Relaxed structures: amorphous B34Y30Si19Al17 oxynitride with 5% N

A learned potential made each cell by melting and quenching, and DFT then relaxed it at 0 K.

A cell of the glass, with its volume free (Al7B14N3O59Si7Y12), relaxed in r2SCAN+rVV10:
102
Lattice="10.654 0 0 0 10.654 0 0 0 10.654" pbc="T T T"
B 4.962 2.85 0.043
Y 5.267 9.941 0.083
O 8.321 7.019 0.164
Y 10.376 3.342 0.347
O 8.831 1.46 0.417
Si 4.886 7.064 0.391
B 1.244 5.658 0.546
O 1.194 7.045 0.493
O 9.236 9.225 0.606
O 0.997 10.541 0.666
Al 7.176 1.792 0.801
O 8.953 4.787 0.818
B 8.19 5.856 0.954
B 8.911 7.961 0.954
O 4.06 2.759 1.091
O 5.855 8.107 1.233
O 3.693 10.423 1.518
O 1.521 4.868 1.632
O 4.172 6.17 1.562
Y 2.345 8.625 1.589
O 6.797 0.315 1.754
O 6.895 3.089 1.862
O 7.125 5.764 1.889
Y 9.801 0.233 2.018
Al 3.819 1.337 2.137
O 9.241 7.408 2.168
O 10.638 2.328 2.419
Y 3.342 4.426 2.605
Si 7.043 4.363 2.797
B 6.253 0.411 3.008
O 2.543 2.135 2.994
O 5.16 1.203 3.309
Y 5.551 7.099 3.271
O 0.882 8.018 3.382
O 3.664 8.323 3.408
Si 9.901 7.919 3.543
Si 1.043 1.944 3.574
O 5.6 4.712 3.554
N 9.11 9.471 3.746
O 0.66 0.39 3.876
O 8.229 4.265 3.862
O 6.78 10.342 4.025
B 7.73 9.309 4.057
O 7.221 8.084 4.412
O 2.05 5.239 4.524
O 9.917 6.539 4.454
B 3.422 8.654 4.727
Al 1.139 6.922 4.949
O 1.131 2.74 5.009
Al 8.928 5.216 5.13
O 3.756 3.327 5.161
Al 10.203 10.468 5.158
O 8.934 1.077 5.366
O 4.056 9.64 5.416
Si 2.266 3.882 5.466
O 5.248 6.767 5.455
O 2.572 7.828 5.475
Y 4.765 1.071 5.594
O 10.491 8.767 5.719
Y 5.63 4.579 5.878
O 6.647 2.498 6.019
O 7.558 5.734 6.048
Al 6.978 7.401 6.132
O 10.069 4.336 6.196
Si 7.713 1.318 6.435
O 6.601 0.107 6.632
O 0.532 6.41 6.624
O 0.512 0.325 6.727
B 0.48 5.064 6.682
O 8.367 8.402 6.812
B 9.679 8.643 6.88
N 1.717 4.308 7.073
O 3.367 1.342 7.222
O 4.07 5.141 7.327
Y 3.917 7.617 7.257
Y 10.555 2.405 7.429
O 6.017 7.999 7.496
B 0.82 9.846 7.488
B 2.76 5.224 7.705
O 8.574 1.362 7.814
O 2.158 9.585 7.8
Al 6.328 9.626 7.923
N 10.413 9.053 8.089
Si 3.215 0.137 8.236
O 2.424 6.353 8.386
O 4.61 9.972 8.445
O 9.149 5.865 8.505
B 8.61 4.699 8.843
O 9.406 3.561 8.95
Y 0.293 6.879 8.989
O 7.189 4.502 9.068
O 7.083 9.963 9.431
Y 9.116 10.536 9.404
O 0.5 1.408 9.521
B 6.038 4.933 9.643
O 2.713 0.532 9.748
O 5.704 6.248 9.897
O 5.057 4.038 10.057
O 0.862 4.976 10.064
B 1.4 0.608 10.219
O 5.744 1.744 10.41
O 3.825 8.138 10.43

A cell of the glass, with its volume free (Al6B13N3O58Si8Y12), relaxed in r2SCAN+rVV10:
100
Lattice="10.7478 0 0 0 10.7478 0 0 0 10.7478" pbc="T T T"
O 0.207 0.661 0.045
B 0.491 3.508 0.024
O 1.978 6.422 0.234
B 1.591 7.764 0.319
O 6.242 8.695 0.257
O 7.615 5.72 0.788
Y 5.909 4.319 0.887
Si 6.801 0.795 0.994
O 8.221 0.047 1.201
O 10.649 4.007 1.176
O 6.787 2.316 1.45
O 1.804 8.374 1.514
O 3.344 10.637 1.465
Y 4.517 8.596 1.589
O 4.684 6.398 1.745
O 9.764 9.324 1.895
B 4.308 0.647 2.004
O 3.457 4.427 2.025
Y 8.308 7.484 2.049
N 5.691 0.047 2.122
Y 1.126 0.283 2.139
B 9.24 10.597 2.157
B 3.594 5.752 2.287
O 4.198 1.948 2.43
B 0.215 3.482 2.4
O 1.282 2.599 2.477
O 9.806 0.792 2.876
Al 2.921 3.048 2.935
O 10.441 6.832 2.897
O 6.569 8.63 2.936
O 5.976 4.241 3.147
O 2.748 6.445 3.147
Al 1.271 7.634 3.149
B 6.428 9.947 3.215
O 10.28 3.889 3.512
O 1.102 9.381 3.638
O 8.117 5.823 3.663
Y 6.114 2.032 3.783
Al 9.848 5.547 3.875
O 2.401 0.769 3.986
O 3.66 9.036 4.022
Si 6.945 4.851 4.266
O 6.896 10.644 4.278
Si 2.372 9.956 4.46
O 3.08 3.586 4.61
O 7.621 3.523 4.94
O 1.445 7.366 4.996
Y 3.794 7.121 5.153
O 6.024 5.802 5.268
O 4.833 1.31 5.36
B 2.078 4.006 5.441
O 10.329 5.48 5.587
O 1.119 3.12 5.777
O 5.708 8.287 5.811
Y 9.652 3.108 5.918
O 2.151 10.129 6.045
Y 2.806 1.564 6.136
Si 0.882 6.351 6.105
N 2.227 5.239 6.245
Si 6.562 7.002 6.319
O 8.133 7.19 6.315
Y 5.891 10.477 6.378
O 10.285 1.231 6.73
O 3.409 7.903 7.18
O 7.82 0.467 7.325
O 0.485 7.177 7.422
B 2.616 4.802 7.57
Si 9.42 0.292 7.67
O 8.296 3.229 7.796
O 3.032 3.516 7.836
O 5.945 6.629 7.781
Y 1.746 9.077 7.887
O 3.406 0.503 8.049
O 5.584 1.442 8.006
O 10.237 9.662 8.006
Y 9.151 7.266 8.146
Al 4.753 7.798 8.284
O 5.528 9.377 8.485
Al 7.224 1.848 8.594
O 2.497 5.71 8.572
B 4.386 1.24 8.682
B 8.005 4.056 8.919
O 8.034 9.066 9.12
O 9.2 0.935 9.245
N 8.563 5.337 9.204
Al 3.24 3.323 9.621
O 7.079 3.335 9.704
Si 6.606 9.513 9.694
O 4.165 1.903 9.874
O 10.351 2.845 9.923
O 4.022 7.465 9.86
B 10.228 1.515 10.027
Si 3.206 6.068 9.986
O 1.071 8.476 10.011
O 6.637 0.429 10.118
O 4.165 4.759 10.191
Y 9.814 9.465 10.388
O 1.777 3.538 10.477
B 8.442 6.01 10.453
O 9.169 7.232 10.638

A cell of the glass, with its volume free (Al7B13N3O56Si7Y11), relaxed in r2SCAN+rVV10:
97
Lattice="10.4807 0 0 0 10.4807 0 0 0 10.4807" pbc="T T T"
Y 6.054 9.031 0.206
O 5.476 2.514 0.31
O 7.333 0.375 0.352
Al 6.838 5.495 0.365
O 1.558 9.482 0.401
O 5.16 4.863 0.662
B 8.539 0.936 0.829
O 9.607 7.68 0.817
O 4.008 8.251 1.013
Si 3.05 9.607 0.986
Y 3.236 6.105 1.064
N 0.911 2.447 1.834
N 7.778 5.744 1.884
Si 8.627 7.182 1.988
O 8.965 0.678 2.106
Al 5.798 2.464 2.089
O 7.585 8.493 2.081
O 7.216 3.413 2.245
B 1.497 3.565 2.152
O 3.065 10.366 2.381
O 2.107 4.656 2.48
B 7.843 4.533 2.659
O 6.098 0.852 2.887
O 4.421 2.855 3.047
Al 8.518 9.704 2.96
O 1.441 7.65 3.206
B 0.168 8.09 3.315
O 9.551 7.201 3.369
O 10.249 9.415 3.404
O 3.732 6.347 3.526
Y 0.336 1.296 3.708
O 8.571 4.465 3.838
Y 3.827 0.924 4.015
B 6.769 0.781 4.074
B 4.914 6.459 4.227
O 5.568 7.679 4.305
Y 3.308 4.096 4.435
O 7.698 10.296 4.384
O 2.099 2.291 4.501
Al 2.289 7.138 4.671
B 8.534 5.096 5.019
O 5.251 5.345 4.951
B 4.768 8.52 5.05
O 6.5 1.636 5.114
O 5.013 9.818 5.287
O 1.7 10.43 5.338
O 9.979 2.292 5.512
O 1.887 5.602 5.467
O 7.489 5.759 5.573
O 3.666 7.903 5.661
O 1.149 8.098 5.748
O 9.688 5.03 5.817
B 0.855 9.449 5.76
O 4.134 2.368 5.924
B 6.266 5.203 6.021
Si 5.686 2.391 6.33
O 10.109 9.714 6.337
Si 10.049 3.546 6.476
O 6.336 3.844 6.45
Y 6.943 10.03 6.666
B 1.923 5.119 6.821
Y 2.118 1.655 6.864
O 1.145 3.795 6.966
Y 9.827 7.359 6.952
O 7.825 8.124 6.962
O 3.34 4.781 7.093
O 5.747 5.975 7.305
O 5.937 1.443 7.599
O 8.975 3.465 7.754
O 1.37 6.044 7.837
Y 3.64 8.291 7.876
Al 9.932 10.345 8.012
O 3.166 10.368 8.005
O 8.279 0.338 8.123
O 0.501 1.205 8.243
Si 4.446 5.259 8.171
Al 6.924 7.194 8.178
O 8.487 6.118 8.258
O 5.724 8.713 8.332
O 10.344 8.749 8.739
Si 8.89 4.697 8.909
O 4.971 3.929 8.954
O 3.978 6.489 9.093
B 3.34 0.614 9.176
O 2.875 1.859 9.234
Y 7.336 2.001 9.199
Si 1.239 5.489 9.448
N 10.324 4.645 9.706
O 7.579 4.259 9.791
O 6.727 7.03 9.996
Y 0.836 2.53 10.052
O 2.384 4.525 10.077
B 5.093 3.726 10.308
O 1.496 6.892 10.267
Al 0.416 8.285 10.337
O 3.964 10.394 10.264
O 9.197 1.759 10.456

A cell of the glass, with its volume free (Al6B13N3O58Si8Y12), relaxed in r2SCAN+rVV10:
100
Lattice="10.6042 0 0 0 10.6042 0 0 0 10.6042" pbc="T T T"
Y 6.209 9.699 0.011
O 3.947 3.586 0.108
B 7.227 3.349 0.193
O 10.276 3.496 0.16
B 2.261 7.521 0.165
O 6.186 2.376 0.282
O 9.482 8.793 0.514
O 0.679 0.515 0.882
N 2.792 6.61 0.936
O 5.604 5.702 1.073
Y 9.441 1.624 1.192
Al 9.143 4.965 1.213
O 7.96 3.556 1.311
O 4.978 0.547 1.443
O 7.416 0.637 1.351
B 6.288 1.406 1.452
O 7.999 6.332 1.991
Si 6.414 6.742 2.013
N 6.456 8.507 2.036
Y 4.451 4.059 2.237
B 4.638 1.283 2.563
Y 8.832 8.567 2.623
Y 1.585 0.351 2.741
O 10.039 4.59 2.68
O 5.823 2.059 2.766
O 0.244 7.622 2.917
O 2.754 9.105 2.882
O 9.592 0.048 3.148
O 3.482 1.637 3.115
Y 2.402 6.85 3.24
O 0.821 2.405 3.485
O 2.939 4.706 3.545
N 5.527 6.797 3.576
Si 5.945 8.492 3.709
Si 10.221 3.472 3.791
O 5.961 4.45 3.817
O 8.875 2.465 3.863
B 10.446 7.052 4.098
Si 9.038 0.895 4.43
B 6.061 5.698 4.383
O 4.994 9.645 4.408
O 9.182 7.32 4.532
Al 3.267 9.334 4.528
O 0.75 6.339 4.802
O 7.205 8.615 4.763
O 7.555 0.716 5.021
O 2.006 10.493 4.976
Y 6.543 2.783 5.115
Y 2.387 3.299 5.094
O 10.438 3.984 5.293
O 3.025 7.855 5.37
O 6.796 5.845 5.511
O 10.144 0.678 5.586
Al 7.874 7.197 5.807
O 4.39 3.413 5.986
Si 0.978 0.237 6.191
Al 0.215 5.439 6.235
Y 6.317 10.136 6.512
O 5.425 1.488 6.622
O 1.681 1.592 6.784
O 1.737 4.599 6.771
O 7.863 3.696 6.88
O 9.181 6.411 6.92
B 4.65 2.606 7.125
O 6.975 8.019 7.241
O 0.831 9.646 7.243
O 0.73 6.803 7.446
Y 2.622 8.084 7.455
O 4.248 9.75 7.493
B 8.844 2.963 7.568
O 8.535 1.633 7.679
B 10.063 7.142 7.716
B 2.144 5.087 7.985
O 3.442 2.382 8.134
O 9.922 3.638 8.077
Al 6.806 4.327 8.15
O 3.151 6.006 8.087
B 2.208 1.629 8.159
O 5.456 3.245 8.243
O 6.095 5.855 8.466
B 3.911 10.576 8.52
Si 6.409 7.417 8.639
O 7.315 10.44 8.641
O 2.556 0.264 8.707
B 8.326 0.735 8.728
O 9.731 8.047 8.692
O 1.163 2.037 9.081
O 1.533 4.639 9.145
Si 0.402 3.458 9.336
O 4.779 0.555 9.428
O 5.093 8.037 9.358
Al 4.648 2.38 9.63
Y 0.486 10.145 9.604
O 7.552 3.943 9.653
O 9.206 0.78 9.767
O 7.473 7.699 9.88
O 1.875 8.365 9.863
Y 4.171 5.656 9.988
Si 9.1 7.571 10.147
O 9.571 6.101 10.519

A cell of the glass, with its volume free (Al7B13N3O56Si7Y11), relaxed in r2SCAN+rVV10:
97
Lattice="10.5992 0 0 0 10.5992 0 0 0 10.5992" pbc="T T T"
O 9.993 3.066 0.11
O 10.596 9.65 0.056
O 4.029 0.937 0.174
O 1.403 1.061 0.154
Y 0.881 7.745 0.252
O 7.84 4.796 0.383
O 3.254 7.801 0.372
Al 9.59 4.73 0.458
O 7.664 9.896 0.588
O 5.605 3.267 0.925
O 4.539 5.871 0.895
B 0.672 10.52 0.955
Al 4.309 2.247 1.37
Si 6.913 4.015 1.439
Y 4.056 9.556 1.438
O 6.03 7.886 1.588
Y 0.724 2.576 1.697
O 10.308 0.656 1.776
O 1.77 9.797 1.763
O 2.884 3.091 1.907
O 10.576 4.802 2.058
Si 5.454 6.471 2.089
O 7.844 2.944 2.225
O 1.419 7.033 2.317
O 6.461 5.236 2.528
O 4.595 1.014 2.615
Y 7.486 9.149 2.646
O 9.667 8.492 2.946
Si 0.799 5.771 3.097
O 4.684 6.772 3.515
O 6.968 0.55 3.634
N 5.056 9.313 3.623
Al 7.755 2.139 3.742
Al 2.838 3.346 3.651
B 9.307 7.369 3.677
Y 1.086 8.892 3.669
O 7.972 7.178 3.778
Si 5.314 0.358 3.948
O 1.467 2.226 3.894
O 1.943 4.92 3.921
O 4.427 3.738 4.237
O 9.395 2.054 4.343
N 10.387 6.567 4.298
B 4.733 8.075 4.33
Si 0.275 1.611 4.793
O 3.24 8.031 4.814
O 0.376 0.003 4.878
Y 7.079 5.469 4.907
O 6.953 3.073 5.006
O 9.123 4.692 5.221
O 4.862 1.112 5.281
Y 3.665 5.525 5.399
B 10.016 5.673 5.453
O 5.539 7.609 5.471
Al 5.019 2.822 5.795
B 2.824 8.595 5.996
B 6.628 8.087 6.215
O 1.455 8.532 6.165
O 0.39 2.255 6.319
O 3.22 3.268 6.311
O 5.488 4.893 6.424
O 7.576 7.173 6.479
O 8.541 0.389 6.642
Y 8.643 2.826 6.597
O 6.721 9.415 6.568
O 10.527 5.857 6.706
O 3.661 9.244 6.842
O 2.23 0.543 6.957
O 2.641 6.318 7.125
Y 0.019 10.204 7.126
Al 2.031 2.345 7.152
B 6.365 4.227 7.298
Al 0.847 7.246 7.292
B 7.669 10.147 7.257
B 3.397 10.527 7.27
N 6.045 2.859 7.517
O 7.621 4.748 7.479
O 10.045 8.218 7.807
O 4.272 0.553 8.095
Y 8.613 6.56 8.417
B 2.803 6.605 8.455
B 6.809 2.268 8.578
O 8.16 2.381 8.707
O 7.761 10.049 8.654
O 0.041 0.967 8.809
O 1.883 2.485 8.882
O 1.744 7.393 8.852
O 3.773 6.16 9.288
Si 4.952 0.544 9.526
B 1.124 1.53 9.469
O 6.269 1.448 9.56
O 7.221 7.635 9.575
Si 7.019 9.159 9.876
O 5.407 9.605 9.925
O 10.095 6.135 10.148
Y 9.01 1.024 10.342
B 3.865 6.647 10.59

A cell of the glass, with its volume free (Al7B14N3O59Si7Y12), relaxed in r2SCAN+rVV10:
102
Lattice="10.5802 0 0 0 10.5802 0 0 0 10.5802" pbc="T T T"
Al 0.867 0.324 0.049
Y 6.392 4.268 0.012
Y 2.439 3.714 0.429
O 4.239 5.174 0.369
O 4.772 2.559 0.529
O 0.192 3.211 0.519
N 8.361 5.39 0.648
B 4.243 6.49 0.634
Si 1.361 6.851 0.58
O 5.261 7.343 0.7
O 2.094 1.534 0.755
O 8.808 7.877 0.771
O 2.942 7.104 1.043
O 7.611 10.381 1.049
Y 4.192 9.211 1.143
O 10.052 0.812 1.258
Si 9.873 2.399 1.559
O 8.403 3.076 1.616
B 2.42 0.698 1.783
B 8.186 4.526 1.903
O 1.608 10.165 1.897
Al 9.248 6.683 2.021
O 0.527 7.009 1.967
Al 4.787 2.132 2.318
O 6.663 4.495 2.252
O 3.591 0.856 2.441
Si 7.016 0.028 2.501
O 2 4.457 2.611
O 6.246 1.399 2.715
O 6.083 9.341 2.929
O 0.016 2.618 2.994
O 8.929 5.151 2.985
O 4.699 3.633 3.207
O 3.52 8.697 3.203
Y 10.277 9.883 3.187
B 5.864 4.312 3.35
O 8.992 7.841 3.425
Y 2.671 6.506 3.548
O 8.252 0.287 3.606
Si 1.116 3.573 3.635
O 5.065 6.768 4.146
O 2.133 2.511 4.437
Al 5.69 8.447 4.408
B 7.835 1.238 4.634
O 6.25 4.822 4.616
O 0.621 0.609 4.676
B 1.829 1.188 4.685
O 8.381 2.421 4.736
Si 3.173 9.27 4.674
O 0.458 4.422 4.845
O 2.919 0.332 4.915
Si 8.748 8.002 5.036
Y 8.789 4.435 5.126
O 1.92 8.274 5.055
B 5.503 5.911 5.15
O 2.954 5.649 5.43
O 7.173 8.238 5.413
O 9.701 9.25 5.355
O 6.869 0.754 5.526
N 4.49 9.032 5.714
O 9.236 6.695 5.928
Y 1.924 4.066 6.515
N 5.39 6.206 6.569
B 7.266 0.407 6.838
Y 4.192 0.509 6.814
O 4.02 2.831 6.808
Y 10.575 0.033 6.898
Y 2.898 7.335 6.854
O 1.393 1.864 6.969
O 7.259 4.254 6.993
O 8.522 0.517 7.271
O 9.523 3.768 7.336
O 1.165 6.011 7.415
Al 10.207 6.831 7.422
O 2.436 9.846 7.627
O 6.194 10.497 7.578
Si 6.074 5.173 7.679
Y 6.06 8.298 7.732
B 8.251 3.686 7.835
O 10.552 8.529 7.923
B 4.499 2.941 8.046
B 1.276 2.095 8.323
O 5.131 4.069 8.528
O 3.974 8.45 8.717
O 1.724 3.324 8.797
O 9.273 6.346 8.797
B 2.939 9.411 8.849
O 4.42 1.802 8.867
O 0.62 1.153 9.044
O 6.582 6.03 8.982
O 7.955 3.403 9.12
O 7.556 8.471 9.289
B 0.147 8.638 9.28
Y 10.062 4.428 9.523
O 0.983 7.812 9.931
Al 8.037 6.816 9.995
O 10.136 9.676 9.975
O 2.477 9.856 10.049
B 4.778 1.464 10.209
O 1.27 5.433 10.469
Al 8.421 9.37 10.529
O 5.047 0.238 10.557
